Relaxed crystal structures

La3Sn5 (Cmcm), relaxed in r2SCAN:
{"group": "Cmcm", "cell": {"a": 10.471, "b": 8.402, "c": 10.692}, "sites": [["La", "4c", 0, 0.64, 0.25], ["La", "8e", 0.2016, 0, 0], ["Sn", "4c", 0, 0.0313, 0.25], ["Sn", "8f", 0, 0.3199, 0.4503], ["Sn", "8g", 0.2074, 0.2847, 0.25]]}

Sc2Sn (Pnma), relaxed in r2SCAN:
{"group": "Pnma", "cell": {"a": 6.291, "b": 4.589, "c": 9.552}, "sites": [["Sc", "4c", 0.0818, 0.25, 0.7084], ["Sc", "4c", 0.1602, 0.25, 0.0456], ["Sn", "4c", 0.6928, 0.25, 0.1303]]}

Sc2Sn (Pnma), relaxed in PBE:
{"group": "Pnma", "cell": {"a": 6.282, "b": 4.627, "c": 9.554}, "sites": [["Sc", "4c", 0.0818, 0.25, 0.7091], ["Sc", "4c", 0.1614, 0.25, 0.0459], ["Sn", "4c", 0.6913, 0.25, 0.129]]}

Sc3Sn2 (Pnma), relaxed in r2SCAN:
{"group": "Pnma", "cell": {"a": 7.388, "b": 4.376, "c": 15.436}, "sites": [["Sc", "4c", 0.0048, 0.25, 0.394], ["Sc", "4c", 0.1431, 0.25, 0.7676], ["Sc", "4c", 0.8538, 0.25, 0.9346], ["Sn", "4c", 0.1324, 0.25, 0.2006], ["Sn", "4c", 0.2613, 0.25, 0.9506]]}

Sc5Sn3 (Pbam), relaxed in r2SCAN:
{"group": "Pbam", "cell": {"a": 7.421, "b": 11.362, "c": 4.56}, "sites": [["Sc", "2c", 0, 0.5, 0], ["Sc", "4g", 0.1694, 0.2289, 0], ["Sc", "4h", 0.2931, 0.4316, 0.5], ["Sn", "2a", 0, 0, 0], ["Sn", "4h", 0.4264, 0.173, 0.5]]}

YSn (Pnma), relaxed in r2SCAN:
{"group": "Pnma", "cell": {"a": 8.425, "b": 4.255, "c": 6.14}, "sites": [["Y", "4c", 0.1813, 0.25, 0.1245], ["Sn", "4c", 0.0455, 0.25, 0.6563]]}

YSn (I41/amd), relaxed in r2SCAN:
{"group": "I4_1/amd", "origin": 2, "cell": {"a": 4.393, "c": 22.845}, "sites": [["Y", "8e", 0, 0.25, 0.1826], ["Sn", "8e", 0, 0.25, 0.0464]]}
